Relaxed crystal structures

Ca2PdO4 (I4/mmm), relaxed in r2SCAN:
{"group": "I4/mmm", "cell": {"a": 3.877, "c": 11.79}, "sites": [["Ca", "4e", 0, 0, 0.3567], ["Pd", "2a", 0, 0, 0], ["O", "4c", 0, 0.5, 0], ["O", "4e", 0, 0, 0.1689]]}

Ca2PtO4 (I4/mmm), relaxed in r2SCAN:
{"group": "I4/mmm", "cell": {"a": 3.91, "c": 11.84}, "sites": [["Ca", "4e", 0, 0, 0.355], ["Pt", "2a", 0, 0, 0], ["O", "4c", 0, 0.5, 0], ["O", "4e", 0, 0, 0.1697]]}
